Relaxed surfaces of Ga2O3 (Im-3m)

Miller indices refer to the conventional cell with roughly a = 8.1 Å. A slab's termination, or an adsorbate's site, needn't be the most stable one. Unless it was free, the lattice is the bulk crystal's, which may come from another functional.

A (100) slab (30 Ga and 45 O atoms), relaxed in r2SCAN with the first 25 atoms held:
75
Lattice="8.1678 0 0 0 8.1678 0 0 0 24.26" pbc="T T F"
O 4.084 1.932 11.054
O 1.932 4.084 11.054
O 6.236 4.084 11.054
O 4.084 6.236 11.054
Ga 4.084 0 11.164
Ga 2.042 2.042 11.164
Ga 6.126 2.042 11.164
Ga 0 4.084 11.164
Ga 2.042 6.126 11.164
Ga 6.126 6.126 11.164
O 2.152 0 11.274
O 6.016 0 11.274
O 0 2.152 11.274
O 0 6.016 11.274
O 0 0 13.206
Ga 2.042 0 13.206
O 4.084 0 13.206
Ga 6.126 0 13.206
O 1.932 1.932 13.206
O 6.236 1.932 13.206
Ga 0 2.042 13.206
O 0 4.084 13.206
Ga 0 6.126 13.206
O 1.932 6.236 13.206
O 6.236 6.236 13.206
O 2.143 0.242 6.809
O 7.926 2.141 6.811
O 0.242 6.026 6.811
O 6.025 7.925 6.809
Ga 4.084 0 7.15
O 4.474 1.829 7.113
O 1.829 3.695 7.11
Ga 0 4.083 7.149
O 6.338 4.471 7.111
O 3.694 6.338 7.113
Ga 1.537 1.855 7.349
Ga 6.63 6.312 7.349
Ga 6.313 1.535 7.353
Ga 1.854 6.632 7.353
O 4.083 4.083 9.004
O 4.083 0.001 9.059
O 2.156 2.094 9.138
Ga 4.102 2.053 9.094
O 6.074 2.155 9.143
O 0.001 4.083 9.059
Ga 2.053 4.064 9.094
Ga 6.115 4.103 9.095
O 2.093 6.012 9.143
Ga 4.065 6.115 9.096
O 6.011 6.074 9.137
Ga 2.664 2.664 14.954
O 4.309 1.917 15.062
O 7.94 2.216 15.137
O 1.917 4.309 15.062
O 2.216 7.94 15.136
O 8.127 6.028 15.168
Ga 6.109 6.109 15.202
O 6.028 8.127 15.168
Ga 4.07 0.025 15.355
Ga 0.025 4.07 15.355
Ga 6.125 2.017 15.52
Ga 2.017 6.124 15.52
O 6.257 4.275 15.618
O 4.275 6.257 15.618
O 2.335 2.335 16.724
O 4.034 0.067 17.388
O 5.655 2.382 17.383
O 0.067 4.034 17.388
O 2.382 5.655 17.383
Ga 6.366 4.1 17.563
Ga 4.1 6.366 17.563
Ga 3.839 1.877 17.819
Ga 1.877 3.839 17.819
O 5.546 5.546 18.224
O 3.104 3.104 18.984

A (211) slab (40 Ga and 60 O atoms), relaxed in r2SCAN with the first 36 atoms held:
100
Lattice="7.0735 0 0 0 11.551 0 0 0 27.278" pbc="T T F"
O 4.716 1.522 11.273
O 4.716 10.029 11.273
O 0 0 11.972
Ga 3.537 0 11.972
O 0 2.732 11.972
Ga 3.537 2.888 11.972
Ga 3.537 5.776 11.972
Ga 3.537 8.663 11.972
O 0 8.819 11.972
O 2.358 1.522 12.67
O 2.358 10.029 12.67
Ga 5.895 1.444 12.805
Ga 5.895 10.107 12.805
O 2.485 4.254 12.85
O 2.485 7.297 12.85
O 4.843 0 13.549
Ga 1.179 2.888 13.639
O 4.716 2.888 13.639
Ga 1.179 8.663 13.639
O 4.716 8.663 13.639
O 4.588 5.776 13.729
O 6.946 1.522 14.428
O 6.946 10.029 14.428
Ga 3.537 4.332 14.473
Ga 3.537 7.219 14.473
O 0 4.254 14.608
O 0 7.297 14.608
Ga 5.895 0 15.306
Ga 5.895 2.888 15.306
O 2.358 3.044 15.306
O 2.358 5.776 15.306
Ga 5.895 5.776 15.306
O 2.358 8.507 15.306
Ga 5.895 8.663 15.306
O 4.716 4.254 16.005
O 4.716 7.297 16.005
O 6.731 2.843 6.771
O 6.809 5.855 7.033
O 1.22 10.126 7.367
Ga 5.843 4.192 7.521
O 2.147 1.253 7.88
Ga 0.98 2.769 8.013
O 2.148 4.225 7.963
Ga 5.653 6.897 7.996
O 2.164 7.222 7.978
O 4.563 5.385 8.201
Ga 1.094 5.727 8.388
Ga 0.805 11.509 8.424
Ga 1.173 8.735 8.517
O 4.71 8.32 8.644
O 4.642 2.775 8.864
O 6.956 4.216 9.187
Ga 3.35 1.498 9.255
Ga 3.429 4.321 9.344
O 7.009 7.389 9.259
O 0.112 1.483 9.427
Ga 3.291 7.375 9.472
O 0.01 10.063 9.615
O 2.31 8.816 10.225
O 2.432 2.766 10.334
Ga 5.962 3.124 10.312
O 2.574 5.782 10.25
Ga 5.863 8.629 10.255
O 2.435 0.093 10.382
Ga 1.11 1.426 11.096
O 4.565 4.277 11.065
O 4.53 7.316 11.063
Ga 1.143 10.108 11.129
Ga 1.215 4.333 16.149
O 4.901 1.54 16.215
Ga 1.248 7.202 16.182
O 4.866 10.053 16.213
O 6.996 5.868 16.896
O 6.999 8.542 16.944
O 6.858 0.006 17.028
Ga 3.568 2.854 17.023
Ga 3.469 8.899 16.966
O 0.047 3.04 17.053
O 2.348 4.288 17.663
Ga 6.14 1.6 17.806
O 2.246 7.258 17.851
Ga 6.002 10.097 17.934
O 2.422 1.614 18.019
Ga 6.081 7.274 18.023
O 2.475 9.992 18.091
O 4.79 8.55 18.414
O 4.721 2.545 18.634
Ga 1.184 2.96 18.761
Ga 1.553 5.733 18.854
Ga 1.264 11.502 18.89
O 4.869 11.161 19.077
Ga 3.778 1.121 19.282
O 0.194 1.447 19.3
Ga 1.378 8.545 19.265
O 0.21 10 19.315
O 0.211 7.028 19.398
Ga 3.588 9.968 19.757
O 1.137 4.351 19.911
O 2.622 0.079 20.245
O 2.701 8.618 20.507

A (310) slab (40 Ga and 60 O atoms), relaxed in r2SCAN with the first 39 atoms held:
100
Lattice="8.1678 0 0 -4.0839 12.9144 0 0 0 23.8699" pbc="T T F"
O 1.932 0.681 10.233
O 6.236 0.681 10.233
Ga 0 0.646 10.338
Ga 4.084 7.103 10.338
O -2.152 7.208 10.373
O 2.152 7.208 10.373
O 4.084 2.722 10.914
Ga 2.042 2.583 10.984
Ga 6.126 2.583 10.984
Ga -2.042 9.04 10.984
O 0 9.04 10.984
Ga 2.042 9.04 10.984
O 4.084 9.04 10.984
O 0 2.443 11.054
Ga 4.084 4.52 11.63
O -2.152 10.873 11.595
O 2.152 10.873 11.595
Ga 4.084 10.977 11.63
O 2.152 4.485 11.734
O 6.016 4.485 11.734
O 4.084 6.387 12.136
O 0 0 12.275
Ga -2.042 6.457 12.275
Ga 2.042 6.457 12.275
O 0 6.527 12.415
O -1.932 8.429 12.816
O 1.932 8.429 12.816
Ga 0 1.937 12.921
Ga 0 8.394 12.921
O 1.932 2.042 12.956
O 6.236 2.042 12.956
O 4.084 10.471 13.497
O 0 3.874 13.567
Ga 2.042 3.874 13.567
O 4.084 3.874 13.567
Ga 6.126 3.874 13.567
O 0 10.192 13.636
Ga -2.042 10.332 13.567
Ga 2.042 10.332 13.567
O -0.064 10.657 6.895
O 0.228 4.018 7.036
O 3.685 4.138 7.21
Ga 1.867 4.389 7.591
O 6.032 5.892 7.618
Ga 0.056 12.314 7.614
O 2.199 6.207 7.665
O -1.83 12.545 7.837
O 4.442 1.456 7.936
Ga -1.217 4.405 7.941
Ga 4.129 5.848 7.89
O 1.967 12.274 7.934
O -0.175 7.897 8.106
Ga 6.259 1.144 8.326
Ga 1.709 1.238 8.369
O -0.092 1.395 8.432
O 4.326 7.623 8.424
Ga -1.956 7.692 8.503
Ga -0.062 9.813 8.496
Ga 1.577 7.64 8.6
Ga 4.123 3.135 8.853
O 2.156 2.998 8.976
O 6.085 3.198 9.019
O 1.812 9.484 9.05
O -1.904 9.671 9.114
O -0.009 11.572 9.519
O 4.061 5.134 9.69
Ga -1.958 11.623 9.684
Ga 1.923 11.626 9.732
O 4.106 11.708 9.85
O 2.012 5.762 14.073
O 6.238 5.78 14.115
Ga 0.029 5.725 14.236
Ga 4.129 12.262 14.166
O 2.181 12.186 14.385
O -2.135 12.326 14.387
Ga 6.085 1.099 14.652
O -0.121 1.227 14.751
O -0.028 7.767 15.01
Ga 1.884 1.227 15.126
O -1.991 9.768 15.337
O 4.443 1.367 15.388
O 2.228 3.019 15.357
Ga 4.057 3.291 15.408
O 5.917 3.613 15.503
Ga -0.064 9.628 15.497
O 1.842 9.868 15.489
O 0.415 5.224 16
Ga 5.675 5.47 16.002
Ga 2.228 5.862 16.123
O 4.182 11.649 16.141
Ga -2.185 11.429 16.218
O 3.863 5.054 16.252
Ga 2.421 11.381 16.323
O -0.384 11.093 16.737
Ga 4.135 0.026 16.795
O 2.334 0.41 16.79
Ga -0.069 6.883 16.788
O -1.796 6.603 17.175
O 1.662 7.151 17.278
O 1.767 12.772 17.257

A (210) slab (60 Ga and 90 O atoms), relaxed in r2SCAN with the first 72 atoms held:
150
Lattice="8.1678 0 0 0 18.2637 0 0 0 25.8607" pbc="T T F"
O 0 1.826 10.623
Ga 4.084 6.392 10.623
O 0 10.958 10.623
Ga 2.042 10.958 10.623
O 4.084 10.958 10.623
Ga 6.126 10.958 10.623
Ga 4.084 15.524 10.623
O 2.152 6.343 10.721
O 6.016 6.343 10.721
O 4.084 8.169 11.388
Ga 0 3.653 11.536
Ga 2.042 8.219 11.536
Ga 6.126 8.219 11.536
O 2.152 12.686 11.487
O 6.016 12.686 11.487
Ga 4.084 12.785 11.536
Ga 2.042 17.351 11.536
Ga 6.126 17.351 11.536
O 0 17.498 11.487
O 1.932 3.751 11.585
O 6.236 3.751 11.585
O 4.084 17.203 11.585
O 0 8.268 11.684
Ga 0 0.913 12.449
O 0 5.479 12.449
Ga 2.042 5.479 12.449
O 4.084 5.479 12.449
Ga 6.126 5.479 12.449
Ga 0 10.045 12.449
O 1.932 10.094 12.35
O 6.236 10.094 12.35
O 4.084 14.611 12.449
O 1.932 0.864 12.548
O 6.236 0.864 12.548
O 0 2.69 13.214
O 1.932 7.207 13.313
O 6.236 7.207 13.313
O 4.084 12.019 13.313
Ga 2.042 2.74 13.362
Ga 6.126 2.74 13.362
Ga 0 7.305 13.362
O 0 11.723 13.412
Ga 2.042 11.871 13.362
Ga 6.126 11.871 13.362
Ga 4.084 16.437 13.362
O 2.152 16.536 13.412
O 6.016 16.536 13.412
O 4.084 2.789 13.51
O 2.152 4.615 14.177
O 6.016 4.615 14.177
O 0 0 14.275
Ga 2.042 0 14.275
O 4.084 0 14.275
Ga 6.126 0 14.275
Ga 4.084 4.566 14.275
O 0 9.132 14.275
Ga 4.084 13.698 14.275
O 2.152 13.648 14.374
O 6.016 13.648 14.374
O 4.084 15.475 15.041
O 2.152 1.728 15.139
O 6.016 1.728 15.139
O 0 6.54 15.139
Ga 4.084 1.826 15.189
O 4.084 6.244 15.238
Ga 2.042 6.392 15.189
Ga 6.126 6.392 15.189
Ga 0 10.958 15.189
O 1.932 11.057 15.238
O 6.236 11.057 15.238
Ga 2.042 15.524 15.189
Ga 6.126 15.524 15.189
O 2.244 17.783 7.07
Ga 4.042 17.821 7.172
O 5.859 17.98 7.155
O 3.935 1.322 7.915
O 1.792 14.803 7.947
O 6.347 14.816 7.923
O 0.224 1.181 8.067
Ga 8.155 14.943 8.148
Ga 2.122 1.227 8.228
Ga 5.711 1.265 8.37
O 6.291 2.969 8.542
O 1.85 3.122 8.623
O 4.098 16.524 8.589
Ga 2.126 16.568 8.588
Ga 6.063 16.607 8.583
O 8.11 16.728 8.627
Ga 8.154 2.84 8.893
O 4.078 7.376 8.9
O 1.805 12.027 8.919
O 6.353 12.015 8.907
Ga 8.162 11.972 9.102
Ga 2.048 13.774 9.647
Ga 6.085 13.77 9.6
O 6.204 0.015 9.739
Ga 0.006 0.088 9.679
O 4.187 4.677 9.673
Ga 4.084 9.057 9.691
O 8.146 13.825 9.663
O 1.965 18.192 9.736
Ga 2.409 4.376 9.825
Ga 6.025 4.476 9.785
O 7.971 4.477 9.765
O 4.091 13.799 9.835
O 2.182 9.22 9.904
O 5.985 9.221 9.905
O 2.195 15.668 10.418
O 5.97 15.714 10.41
O 8.022 15.567 15.516
O 4.125 3.663 16.032
O 1.93 17.336 16.003
Ga 0.041 8.248 16.059
Ga 2.052 12.809 16.11
Ga 6.109 12.797 16.105
O 6.212 17.444 16.091
O 1.97 8.137 16.216
O 8.161 12.62 16.233
O 6.271 8.284 16.34
O 4.105 12.703 16.303
Ga 8.156 17.345 16.511
Ga 5.781 10.001 16.75
O 1.892 14.506 16.847
Ga 5.882 0.847 16.925
Ga 2.053 0.856 16.879
O 2.074 5.514 16.855
O 3.971 1.05 17.039
Ga 3.997 5.267 16.963
O 5.892 5.743 17.046
Ga 2.183 9.847 17.027
O 0.177 10.05 16.985
O 6.221 14.382 17.114
O 0.255 0.83 17.237
Ga 0.113 14.812 17.42
O 4.077 10.118 17.456
O 6.28 11.556 17.803
O 0.06 7.351 17.914
O 2.013 11.692 17.874
Ga 1.851 7.007 17.954
Ga 6.45 7.164 18.03
Ga 0.065 11.772 17.952
Ga 3.878 11.988 18.053
O 8.092 16.427 18.121
O 3.637 6.564 18.515
O 2.265 8.818 18.758
Ga 6.101 13.488 18.783
Ga 3.999 8.354 18.886
O 7.926 13.372 18.913
O 5.743 8.413 19.147
O 4.521 12.988 19.402
